Relaxed structures from a DFT study of the aqueous cleavage of the Ge-Sn bond of GeH2(OH)-SnH3 (a cluster model of GeSn) by OH⁻; 3 further explicit waters

They can include metastable forms and fragments. Learned potentials proposed many of the starting structures.

The reactants' complex (1 Ge, 13 H, 5 O and 1 Sn atoms, charge -1, singlet), relaxed in B3LYP-D4 in a continuum of water:
20
pbc="F F F"
O -1.243 -0.205 -0.225
Ge -0.713 -1.154 1.182
Sn 1.663 -0.362 1.975
O -3.758 0.456 -0.375
O 0.102 1.99 -0.507
O 0.011 -1.03 -2.425
O 2.182 0.809 -1.827
H -4.22 -0.318 -0.729
H -1.738 -0.989 2.339
H -0.668 -2.662 0.808
H 2.88 -0.644 0.786
H 2.188 -1.169 3.406
H 1.699 1.326 2.318
H -2.786 0.17 -0.31
H 0.384 2.262 0.379
H -0.451 1.142 -0.359
H -0.5 -0.755 -1.605
H 0.821 -0.486 -2.367
H 2.67 0.326 -1.141
H 1.476 1.293 -1.324

The products' complex (1 Ge, 13 H, 5 O and 1 Sn atoms, charge -1, singlet), relaxed in B3LYP-D4 in a continuum of water:
20
pbc="F F F"
O -1.797 -0.454 1.661
Ge -1.786 0.819 0.34
Sn 0.465 -2.878 -0.772
O 0.753 0.826 -2.408
O 1.784 0.163 1.422
O 0.547 3.724 0.797
O -0.136 1.312 0.015
H -1.27 -1.227 1.401
H -2.441 0.188 -0.909
H -2.633 1.939 0.977
H 2.075 -2.452 -1.16
H -0.624 -1.95 -1.709
H 0.217 -4.545 -1.082
H 0.188 -2.575 0.893
H 1.568 -0.781 1.442
H 1.033 0.576 0.895
H 0.821 3.629 1.72
H 0.27 2.794 0.514
H 0.568 -0.112 -2.558
H 0.398 1.003 -1.479

An intermediate (1 Ge, 13 H, 5 O and 1 Sn atoms, charge -1, singlet), relaxed in B3LYP-D4 in a continuum of water:
20
pbc="F F F"
O 2.34 -0.475 1.137
Ge 2.079 -1.611 -0.243
Sn 0.681 2.466 -0.14
O 0.327 -2.064 -0.257
O -1.059 -1.303 1.989
O -1.22 -0.419 -1.793
O -2.584 0.443 0.468
H 1.987 0.418 0.92
H 2.851 -2.873 0.139
H 2.419 -0.927 -1.572
H 0.194 1.96 -1.808
H -1.047 2.725 0.33
H 0.848 4.182 -0.656
H -0.508 -1.625 1.232
H -0.436 -0.821 2.554
H -2.073 -0.133 1.088
H -0.198 -1.488 -0.873
H -0.677 0.378 -1.958
H -2.117 1.303 0.495
H -1.807 -0.135 -1.05
